Relaxed structures from a DFT study of an O vacancy near the interface of Al2O3 on Si(001)

They can include metastable forms and reference structures, such as a clean host or a free molecule. Learned potentials proposed many of the starting structures, and made any amorphous part.

A periodic cell (Al54H4O92Si104, charge +1, net moment 1 μB), relaxed in r2SCAN:
254
Lattice="10.8885 0 0 0 10.8885 0 0.0498 0.3116 31.9149" pbc="T T T"
O 4.05 7.068 0.094
Si 0.237 5.275 0.507
Si 5.117 5.897 0.538
Si 6.02 10.416 0.484
Si 8.355 2.557 0.551
Si 7.744 8.743 0.622
Si 10.682 0.41 0.697
Si 2.566 3.176 0.663
Si 3.069 8.226 0.729
Si 6.867 1.312 1.845
Si 1.388 6.938 1.788
Si 6.82 6.952 1.825
Si 1.442 1.529 1.929
Si 9.571 4.142 1.858
Si 9.489 9.667 1.885
Si 4.104 4.315 1.969
Si 4.337 9.658 1.997
Si 5.515 2.818 3.138
Si 8.217 5.568 3.145
Si 2.851 0.135 3.209
Si 0.043 8.288 3.158
Si 8.211 0.111 3.344
Si 0.018 2.83 3.299
Si 2.71 5.635 3.293
Si 5.564 8.244 3.362
Si 6.864 4.194 4.521
Si 9.569 6.931 4.542
Si 1.428 9.652 4.526
Si 4.16 1.514 4.577
Si 1.39 4.221 4.62
Si 4.116 6.934 4.648
Si 9.579 1.476 4.663
Si 6.894 9.615 4.696
Si 0.084 0.1 5.941
Si 2.778 2.851 5.941
Si 5.501 5.537 5.925
Si 0.031 5.586 5.945
Si 5.498 0.133 5.958
Si 8.202 2.866 5.953
Si 2.76 8.314 5.952
Si 8.261 8.256 5.993
Si 1.426 1.474 7.305
Si 6.857 1.489 7.319
Si 4.143 4.2 7.296
Si 9.572 4.219 7.308
Si 1.411 6.938 7.306
Si 6.86 6.897 7.308
Si 9.622 9.639 7.316
Si 4.128 9.66 7.308
Si 2.785 5.563 8.647
Si 5.496 8.283 8.65
Si 2.777 0.115 8.67
Si 8.242 0.116 8.652
Si 0.045 2.837 8.652
Si 5.487 2.85 8.661
Si 8.225 5.562 8.678
Si 0.072 8.293 8.678
Si 4.128 1.486 10.008
Si 9.581 1.475 10.039
Si 1.411 4.204 10.001
Si 6.868 4.19 10.014
Si 4.149 6.912 10.019
Si 9.587 6.946 10.018
Si 1.426 9.642 10.04
Si 6.876 9.641 10.007
Si 5.534 0.158 11.334
Si 2.745 2.819 11.359
Si 8.196 2.83 11.394
Si 0.058 5.581 11.353
Si 5.549 5.567 11.369
Si 2.777 8.258 11.376
Si 8.227 8.284 11.391
Si 0.058 10.997 11.397
Si 4.177 4.156 12.64
Si 4.183 9.662 12.623
Si 9.553 4.246 12.689
Si 1.381 1.488 12.77
Si 6.848 1.476 12.797
Si 1.407 6.901 12.756
Si 6.918 6.897 12.779
Si 9.576 9.645 12.763
Si 2.852 5.482 13.978
Si 5.545 8.354 13.991
Si 2.823 10.956 14.001
Si 5.446 2.852 14.129
Si 10.837 2.902 14.066
Si 10.89 8.243 14.124
Si 8.272 5.52 14.197
Si 8.236 11.023 14.155
Si 4.179 6.951 15.22
Si 1.491 4.131 15.341
Si 1.419 9.652 15.348
Si 4.101 1.416 15.462
Si 9.47 1.619 15.548
Si 6.788 4.205 15.545
Si 6.914 9.584 15.477
Si 9.625 6.875 15.631
Si 0.465 0.588 16.431
Si 2.203 2.24 16.592
Si 2.67 8.094 16.552
Si 5.625 0.172 16.724
Si 0.545 5.747 16.707
Si 5.718 5.97 16.671
Si 7.783 2.635 17.032
Si 8.063 8.105 16.953
O 1.583 6.972 17.15
O 6.862 7 17.335
O 6.768 1.254 17.491
O 3.583 8.663 17.741
H 4.92 5.453 17.798
H 0.154 0.314 17.868
O 0.443 4.995 18.171
O 8.719 8.821 18.248
O 2.216 2.368 18.272
O 7.949 3.062 18.589
Al 1.582 0.923 19.302
Al 7.145 1.098 19.343
Al 1.078 3.646 19.261
O 1.621 10.064 19.254
Al 3.601 8.414 19.427
O 2.499 4.754 19.628
O 8.823 0.63 19.739
O 0.269 2.112 19.66
Al 1.135 6.067 19.665
O 5.304 7.752 19.734
O 6.814 10.247 19.688
O 7.883 5.634 19.809
Al 8.675 9.678 19.808
O 5.492 4.805 19.87
O 10.636 7.228 19.862
O 2.157 7.549 19.991
Al 0.749 8.768 20.042
Al 6.28 6.34 20.072
Al 7.336 3.819 20.218
O 6.356 2.208 20.422
Al 3.934 4.618 20.597
O 0.234 4.739 20.557
Al 9.111 6.651 20.578
O 4.106 9.628 20.626
Al 9.824 1.692 20.706
Al 5.841 9.215 20.678
O 2.515 1.157 20.76
O 10.318 9.699 20.788
O 8.223 8.208 20.915
O 8.916 3.148 21.147
Al 3.179 10.682 21.627
O 4.121 3.271 21.669
O 6.21 6.603 21.843
O 3.434 5.735 22.038
Al 5.682 2.453 22.145
O 6.847 4.045 22.099
Al 10.397 4.583 22.139
O 10.534 1.002 22.18
Al 2.933 2.107 22.221
O 9.05 5.8 22.176
O 1.789 9.535 22.228
O 6.439 9.412 22.323
O 4.472 0.865 22.388
O 1.548 3.267 22.436
Al 10.799 10.103 22.548
Al 8.242 8.531 22.72
Al 4.759 6.621 22.801
O 7.23 1.634 22.905
Al 8.247 3.128 22.936
Al 2.205 4.812 22.99
O 0.708 5.716 23.022
Al 7.232 5.629 23.075
O 10.109 8.357 23.062
Al 6.804 10.879 23.214
O 2.075 0.999 23.364
Al 0.472 2.079 23.442
O 10.02 3.303 23.371
O 4.144 8.156 23.402
O 8.414 10.18 23.513
Al 2.469 8.709 23.608
O 7.674 7.306 23.894
O 5.261 2.788 24.037
Al 10.867 7.029 23.969
O 5.499 5.672 24.063
O 7.939 4.41 24.29
O 2.996 4.21 24.427
O 0.044 10.617 24.36
O 5.684 10.765 24.627
O 1.455 7.788 24.651
Al 4.798 9.228 24.742
Al 4.753 4.286 24.753
O 3.077 9.734 24.969
Al 9.286 10.446 25.035
Al 1.823 0.478 25.118
Al 4.92 1.427 25.073
O 0.916 2.189 25.262
O 10.216 6.18 25.363
Al 8.848 5.07 25.614
Al 7.437 7.707 25.589
O 3.288 1.564 25.674
O 5.765 8.291 25.842
Al 2.273 3.212 25.863
O 8.525 9.081 25.961
O 8.656 0.835 26.064
Al 1.958 8.471 26.318
O 7.714 6.171 26.442
O 5.79 1.947 26.55
O 4.453 4.327 26.522
O 1.834 4.955 26.539
O 1.294 10.229 26.56
O 9.835 4.226 26.825
O 3.448 7.456 26.816
Al 0.257 5.74 26.948
Al 7.347 1.348 27.075
Al 3.377 5.71 27.133
O 0.756 7.519 27.24
Al 5.211 8.062 27.606
Al 4.689 2.83 27.691
Al 8.167 9.596 27.668
O 2.671 2.887 27.757
Al 0.342 10.802 27.919
Al 9.63 2.925 27.968
O 7.911 2.617 28.134
O 7.161 8.237 28.062
Al 7.589 6.524 28.215
O 9.876 9.673 28.184
O 7.027 10.886 28.159
O 5.577 6.419 28.251
O 10.57 1.481 28.383
O 4.63 9.433 28.429
O 9.428 6.82 28.537
Al 10.64 8.059 28.604
O 0.498 5.188 28.697
O 4.378 1.334 28.776
O 3.276 5.242 28.906
Al 2.653 1.52 28.967
O 5.568 3.71 28.981
Al 1.873 4.159 28.959
O 1.785 10.902 29.007
Al 5.427 10.771 29.128
O 7.927 5.16 29.295
Al 7.26 3.565 29.527
Al 4.967 5.317 29.464
Al 9.783 5.339 29.627
O 9.858 3.472 29.666
O 1.598 2.647 29.933
O 0.632 8.506 29.961
Al 10.796 2.042 30.212
Al 1.416 9.904 30.449
O 5.744 10.937 30.826
O 0.353 0.371 31.047
O 5.546 5.516 31.05
O 7.523 3.104 31.15
O 10.273 5.981 31.156
H 8.223 8.686 31.151
H 3.442 2.884 31.492
O 2.668 9.626 31.54
O 9.78 1.963 31.886
O 1.507 4.546 31.909

A periodic cell (Al54H4O92Si104), relaxed in r2SCAN:
254
Lattice="10.8885 0 0 0 10.8885 0 0.0498 0.3116 31.9149" pbc="T T T"
O 1.427 4.216 0.04
O 4.011 7.071 0.11
Si 8.351 2.568 0.544
Si 0.221 5.277 0.531
Si 5.091 5.908 0.542
Si 5.989 10.412 0.498
Si 7.713 8.739 0.638
Si 10.676 0.431 0.679
Si 2.542 3.164 0.7
Si 3.029 8.232 0.735
Si 6.849 1.32 1.837
Si 1.364 6.939 1.813
Si 6.785 6.955 1.849
Si 9.542 4.148 1.874
Si 9.475 9.676 1.871
Si 1.41 1.526 1.962
Si 4.086 4.318 1.979
Si 4.3 9.658 2.01
Si 5.49 2.812 3.148
Si 2.816 0.126 3.235
Si 8.179 5.564 3.165
Si 0.007 8.289 3.17
Si 8.185 0.11 3.341
Si 10.868 2.83 3.321
Si 2.686 5.63 3.311
Si 5.522 8.243 3.382
Si 6.829 4.186 4.544
Si 4.13 1.51 4.594
Si 1.358 4.218 4.641
Si 9.532 6.931 4.56
Si 1.39 9.643 4.55
Si 9.54 1.471 4.681
Si 4.081 6.928 4.674
Si 6.862 9.617 4.706
Si 5.462 5.526 5.949
Si 0.042 0.091 5.963
Si 5.461 0.126 5.981
Si 2.741 2.841 5.963
Si 8.161 2.854 5.977
Si 10.88 5.58 5.967
Si 2.717 8.301 5.979
Si 8.218 8.25 6.013
Si 1.385 1.462 7.329
Si 6.816 1.481 7.349
Si 4.102 4.189 7.323
Si 9.53 4.208 7.333
Si 1.367 6.927 7.337
Si 6.818 6.886 7.333
Si 4.085 9.649 7.333
Si 9.579 9.63 7.342
Si 2.726 0.098 8.701
Si 8.197 0.102 8.685
Si 5.442 2.838 8.694
Si 10.887 2.82 8.679
Si 2.739 5.547 8.677
Si 8.176 5.546 8.707
Si 0.022 8.279 8.709
Si 5.449 8.267 8.678
Si 4.084 1.465 10.036
Si 1.363 4.184 10.028
Si 6.83 9.622 10.036
Si 9.534 1.46 10.077
Si 6.818 4.178 10.057
Si 4.099 6.896 10.053
Si 9.533 6.931 10.051
Si 1.367 9.629 10.081
Si 5.485 0.131 11.365
Si 2.694 2.793 11.383
Si 8.141 2.806 11.436
Si 5.495 5.557 11.417
Si 10.89 5.557 11.378
Si 2.722 8.239 11.41
Si 8.173 8.266 11.432
Si 10.88 10.973 11.454
Si 4.123 4.124 12.668
Si 9.499 4.228 12.726
Si 4.134 9.635 12.659
Si 6.799 1.438 12.836
Si 1.343 1.459 12.805
Si 1.342 6.88 12.782
Si 6.86 6.897 12.837
Si 9.492 9.627 12.835
Si 2.783 5.451 13.991
Si 2.798 10.938 14.044
Si 5.379 2.8 14.148
Si 10.786 2.867 14.087
Si 5.493 8.363 14.066
Si 8.215 5.506 14.238
Si 10.828 8.216 14.167
Si 8.124 10.97 14.258
Si 4.104 6.921 15.225
Si 1.422 4.111 15.361
Si 1.381 9.619 15.368
Si 4.107 1.35 15.524
Si 6.74 4.139 15.541
Si 9.432 1.582 15.572
Si 9.546 6.877 15.694
Si 6.704 9.655 15.655
Si 0.431 0.551 16.459
Si 2.178 2.204 16.559
Si 5.632 5.885 16.642
Si 2.613 8.054 16.589
Si 0.478 5.717 16.746
Si 7.906 8.087 16.991
Si 5.417 0.177 17.146
Si 7.806 2.638 17.058
O 1.52 6.937 17.188
O 6.793 6.879 17.345
O 6.831 1.296 17.605
O 3.557 8.612 17.749
H 4.812 5.37 17.757
H 0.183 0.241 17.902
O 2.22 2.315 18.238
O 0.418 4.951 18.205
O 8.478 8.784 18.363
O 8.12 3.251 18.513
Al 1.799 0.833 19.338
Al 1.125 3.577 19.264
Al 7.066 1.011 19.41
O 1.748 9.989 19.353
Al 3.657 8.404 19.451
O 2.556 4.659 19.556
O 5.404 7.755 19.553
Al 1.173 6.042 19.663
O 8.732 0.529 19.776
O 0.441 1.974 19.782
O 5.526 4.75 19.822
O 7.926 5.714 19.804
Al 8.882 9.613 19.848
Al 6.265 6.293 19.885
O 10.691 7.237 20.034
O 2.258 7.447 20.001
Al 7.485 3.845 20.144
O 6.339 10.464 20.219
O 6.46 2.301 20.382
Al 0.977 8.761 20.385
O 3.121 1.084 20.514
Al 3.972 4.483 20.542
O 0.347 4.681 20.573
Al 9.101 6.74 20.631
Al 9.862 1.616 20.69
Al 4.626 11.031 20.694
O 10.351 9.698 20.772
O 4.183 9.358 20.876
O 8.087 8.357 21.011
Al 5.984 8.76 20.981
O 9.003 3.131 21.084
O 4.217 3.165 21.678
O 6.151 6.767 21.7
O 3.465 5.593 21.945
O 6.955 4.132 22.041
Al 3.019 1.914 22.1
Al 10.464 4.638 22.117
O 1.45 9.178 22.14
O 10.563 0.968 22.173
Al 5.868 2.578 22.172
O 9.084 5.817 22.163
O 5.107 0.842 22.251
O 1.685 3.149 22.347
Al 10.763 10.052 22.56
Al 4.721 6.534 22.705
O 6.278 9.262 22.735
O 7.4 1.748 22.936
Al 8.393 3.185 22.898
Al 2.248 4.721 22.924
Al 8.211 8.564 22.892
O 0.784 5.705 23.017
Al 7.276 5.647 23.077
O 10.008 8.337 23.122
Al 6.71 11.025 23.093
O 2.171 0.924 23.277
O 10.154 3.328 23.315
O 4.064 7.986 23.339
Al 0.57 2.029 23.378
Al 2.499 8.77 23.442
O 8.399 10.299 23.361
O 5.55 5.609 23.924
O 7.672 7.231 23.931
O 5.338 2.797 24.046
Al 0.057 7.064 23.953
O 8.034 4.415 24.254
Al 4.998 9.232 24.349
O 0.042 10.632 24.333
O 3.03 4.225 24.413
O 1.507 7.871 24.606
Al 4.787 4.292 24.722
O 3.223 9.817 24.717
O 5.791 10.856 24.654
Al 9.275 10.466 24.909
Al 2.022 0.441 25.027
Al 5.029 1.458 25.128
O 1.006 2.151 25.194
O 10.286 6.189 25.339
O 3.375 1.602 25.644
Al 8.907 5.094 25.585
Al 7.436 7.709 25.648
O 5.746 8.306 25.672
O 8.62 9.042 25.748
Al 2.321 3.195 25.813
O 8.621 0.625 26.204
Al 2.019 8.469 26.24
O 7.743 6.12 26.429
O 4.523 4.396 26.494
O 1.867 4.935 26.545
O 1.473 10.245 26.493
O 5.856 2.028 26.593
O 9.895 4.241 26.798
O 3.492 7.467 26.776
Al 0.302 5.765 26.916
Al 3.402 5.732 27.074
Al 7.366 1.378 27.153
O 0.816 7.535 27.198
Al 5.218 8.129 27.442
Al 8.254 9.762 27.401
O 2.753 2.91 27.724
Al 4.735 2.9 27.701
O 7.269 8.302 27.707
Al 0.438 10.858 27.799
Al 9.691 2.984 27.978
O 9.957 9.732 28.006
O 7.975 2.666 28.145
Al 7.631 6.596 28.172
O 7.068 10.907 28.213
O 10.645 1.533 28.329
O 5.675 6.555 28.273
O 4.696 9.451 28.381
O 9.456 6.888 28.524
Al 10.661 8.133 28.509
O 0.529 5.233 28.678
O 4.442 1.38 28.79
Al 1.922 4.205 28.872
O 3.331 5.294 28.852
Al 2.714 1.559 28.953
O 5.619 3.798 28.964
O 1.826 10.95 28.973
Al 5.465 10.778 29.124
O 7.975 5.229 29.286
Al 5.018 5.417 29.429
Al 7.305 3.639 29.52
Al 9.824 5.409 29.616
O 9.907 3.517 29.671
O 1.65 2.708 29.886
O 0.6 8.579 29.901
Al 10.856 2.086 30.187
Al 1.418 9.947 30.406
O 5.705 10.916 30.843
O 0.389 0.431 31.03
O 5.538 5.558 31.045
O 7.534 3.148 31.14
O 10.293 6.011 31.166
H 8.171 8.669 31.165
H 3.406 2.845 31.537
O 2.626 9.619 31.537
O 9.777 1.983 31.877

A periodic cell (Al54H4O92Si104), relaxed in r2SCAN:
254
Lattice="10.8885 0 0 0 10.8885 0 0.0498 0.3116 31.9149" pbc="T T T"
O 1.404 4.209 0.047
O 4.029 7.086 0.105
Si 0.212 5.281 0.533
Si 5.1 5.916 0.54
Si 6.007 10.418 0.497
Si 8.367 2.571 0.563
Si 7.734 8.749 0.639
Si 10.697 0.445 0.679
Si 2.539 3.175 0.688
Si 3.036 8.247 0.712
Si 6.864 1.325 1.845
Si 1.373 6.951 1.799
Si 6.799 6.965 1.844
Si 9.551 4.157 1.891
Si 9.496 9.69 1.87
Si 1.425 1.542 1.968
Si 4.093 4.326 1.969
Si 4.306 9.671 1.997
Si 5.507 2.831 3.146
Si 2.837 0.145 3.235
Si 8.193 5.583 3.171
Si 0.03 8.306 3.168
Si 8.209 0.124 3.345
Si 10.889 2.847 3.33
Si 2.701 5.649 3.303
Si 5.536 8.262 3.373
Si 6.844 4.207 4.546
Si 1.412 9.664 4.55
Si 4.151 1.531 4.595
Si 1.379 4.242 4.642
Si 9.553 6.953 4.56
Si 9.561 1.489 4.687
Si 4.099 6.949 4.669
Si 6.88 9.633 4.703
Si 0.07 0.116 5.967
Si 5.489 0.153 5.98
Si 2.768 2.869 5.964
Si 8.186 2.882 5.979
Si 0.016 5.608 5.969
Si 5.484 5.554 5.951
Si 2.743 8.329 5.979
Si 8.242 8.276 6.014
Si 1.414 1.494 7.331
Si 4.128 4.218 7.327
Si 9.555 4.239 7.335
Si 6.843 6.915 7.336
Si 1.393 6.958 7.338
Si 4.113 9.681 7.334
Si 9.605 9.657 7.343
Si 6.844 1.51 7.351
Si 2.765 0.139 8.706
Si 8.233 0.138 8.685
Si 0.031 2.857 8.68
Si 5.475 2.873 8.698
Si 2.77 5.584 8.678
Si 8.207 5.582 8.712
Si 0.053 8.313 8.714
Si 5.478 8.303 8.681
Si 4.122 1.508 10.049
Si 1.396 4.225 10.031
Si 6.865 9.662 10.034
Si 9.571 1.498 10.078
Si 6.85 4.215 10.062
Si 4.128 6.935 10.057
Si 9.565 6.967 10.059
Si 1.404 9.669 10.078
Si 5.535 0.177 11.371
Si 2.735 2.85 11.393
Si 8.184 2.849 11.437
Si 0.039 5.597 11.388
Si 5.529 5.6 11.42
Si 2.755 8.285 11.414
Si 8.206 8.313 11.435
Si 0.039 0.13 11.453
Si 4.155 4.187 12.691
Si 9.539 4.266 12.736
Si 4.182 9.676 12.653
Si 1.389 1.51 12.807
Si 6.852 1.487 12.847
Si 1.37 6.934 12.793
Si 6.891 6.944 12.837
Si 9.536 9.677 12.828
Si 2.824 5.536 14.017
Si 2.863 10.995 14.032
Si 10.836 2.913 14.102
Si 5.536 8.414 14.075
Si 5.431 2.857 14.152
Si 8.251 5.56 14.232
Si 10.841 8.261 14.179
Si 8.198 11.023 14.264
Si 4.153 6.994 15.276
Si 1.433 9.668 15.327
Si 1.456 4.189 15.367
Si 4.188 1.386 15.524
Si 6.794 4.203 15.539
Si 9.494 1.635 15.612
Si 6.779 9.702 15.635
Si 9.544 6.926 15.722
Si 0.55 0.627 16.419
Si 2.273 2.296 16.524
Si 2.625 8.129 16.609
Si 5.651 5.909 16.679
Si 0.483 5.78 16.763
Si 7.89 8.124 17.044
Si 5.534 0.225 17.131
Si 7.865 2.727 17.069
O 1.524 7.009 17.176
O 6.727 6.965 17.425
O 6.876 1.406 17.588
H 4.795 5.33 17.729
H 0.43 0.262 17.886
O 3.408 8.772 17.857
O 2.284 2.416 18.208
O 0.411 5.034 18.238
O 8.444 8.802 18.411
O 8.176 3.413 18.48
Al 1.644 1.004 19.223
Al 1.184 3.657 19.204
Al 7.005 1.005 19.404
O 2.612 4.781 19.466
Al 3.575 8.412 19.516
O 0.304 2.137 19.551
O 8.752 0.641 19.653
Al 1.189 6.044 19.701
O 1.522 10.165 19.726
O 5.536 4.908 19.803
O 7.912 5.747 19.835
O 5.264 7.866 19.853
O 10.641 7.151 20.043
O 2.131 7.54 20.022
Al 8.516 9.679 19.953
Al 7.488 3.927 20.108
Al 6.295 6.44 20.082
O 6.532 2.364 20.34
O 6.76 10.327 20.272
Al 0.676 8.681 20.354
Al 3.995 4.567 20.504
O 2.741 1.218 20.593
Al 9.824 1.713 20.558
O 0.526 4.638 20.654
Al 9.061 6.734 20.692
O 10.102 9.61 20.812
O 3.86 9.582 20.867
Al 5.594 9.246 20.999
O 9.071 3.25 21.091
O 8.069 8.19 21.075
Al 2.433 10.528 21.328
O 4.289 3.242 21.59
O 6.18 6.577 21.863
O 10.642 0.956 21.967
O 3.412 5.587 21.967
Al 3.314 1.881 22.129
Al 5.905 2.584 22.091
O 6.978 4.107 22.06
Al 10.417 4.559 22.074
O 1.397 9.213 22.133
O 9.12 5.797 22.215
O 5.036 0.971 22.35
O 1.837 2.975 22.538
Al 10.474 10.065 22.537
O 6.095 9.297 22.721
Al 4.696 6.486 22.754
O 7.436 1.709 22.899
Al 8.377 3.178 22.911
Al 2.234 4.644 22.946
Al 8.172 8.46 22.854
O 2.356 0.543 23.038
Al 6.605 11.048 23.029
O 0.751 5.6 23.061
Al 7.211 5.616 23.115
O 9.993 8.293 23.142
Al 0.517 1.946 23.31
O 10.152 3.246 23.31
O 3.995 7.968 23.286
O 8.361 10.227 23.252
Al 2.413 8.651 23.503
Al 10.854 6.954 23.942
O 5.512 5.647 24.046
O 7.649 7.212 23.973
O 5.397 2.864 24.062
O 10.779 10.749 24.211
O 8.023 4.386 24.274
Al 4.971 9.209 24.339
O 3.029 4.263 24.482
O 1.409 7.791 24.619
O 5.812 10.822 24.672
Al 4.791 4.298 24.786
O 3.167 9.677 24.797
Al 9.15 10.511 24.867
Al 2.086 0.369 24.957
Al 5.091 1.468 25.055
O 1.09 2.012 25.062
O 10.236 6.154 25.38
O 3.41 1.536 25.479
Al 8.858 5.061 25.62
Al 7.39 7.699 25.671
O 5.691 8.276 25.671
O 8.532 9.089 25.732
Al 2.341 3.104 25.754
O 8.588 0.698 26.158
Al 1.981 8.449 26.233
O 7.699 6.098 26.449
O 1.386 10.235 26.413
O 4.527 4.378 26.547
O 5.821 2.007 26.591
O 1.823 4.847 26.646
O 9.856 4.196 26.811
O 3.443 7.429 26.777
Al 0.256 5.753 26.941
Al 3.387 5.697 27.079
Al 7.33 1.368 27.151
O 0.783 7.527 27.213
Al 5.166 8.102 27.44
Al 8.212 9.729 27.41
O 2.759 2.8 27.621
Al 4.731 2.876 27.717
O 7.232 8.272 27.694
Al 0.388 10.848 27.752
Al 9.63 2.955 27.997
O 9.917 9.715 27.989
O 7.921 2.636 28.182
Al 7.589 6.572 28.187
O 7.044 10.881 28.194
O 10.605 1.515 28.314
O 5.63 6.537 28.287
O 4.667 9.428 28.386
O 9.41 6.886 28.541
Al 10.623 8.123 28.524
Al 1.871 4.178 28.712
O 0.477 5.238 28.693
O 4.426 1.351 28.803
O 3.3 5.236 28.841
Al 2.693 1.519 28.912
O 1.789 10.915 28.918
O 5.588 3.77 28.999
Al 5.447 10.752 29.127
O 7.946 5.208 29.294
Al 4.974 5.388 29.441
Al 7.271 3.624 29.554
Al 9.791 5.397 29.633
O 9.88 3.5 29.677
O 1.638 2.708 29.792
O 0.542 8.585 29.923
Al 10.86 2.089 30.173
Al 1.402 9.943 30.385
O 5.728 10.905 30.837
O 0.417 0.454 31.025
O 5.529 5.555 31.043
O 7.53 3.158 31.174
O 10.261 6.004 31.181
H 8.192 8.684 31.165
H 3.374 2.853 31.506
O 2.635 9.612 31.491
O 9.789 1.99 31.882
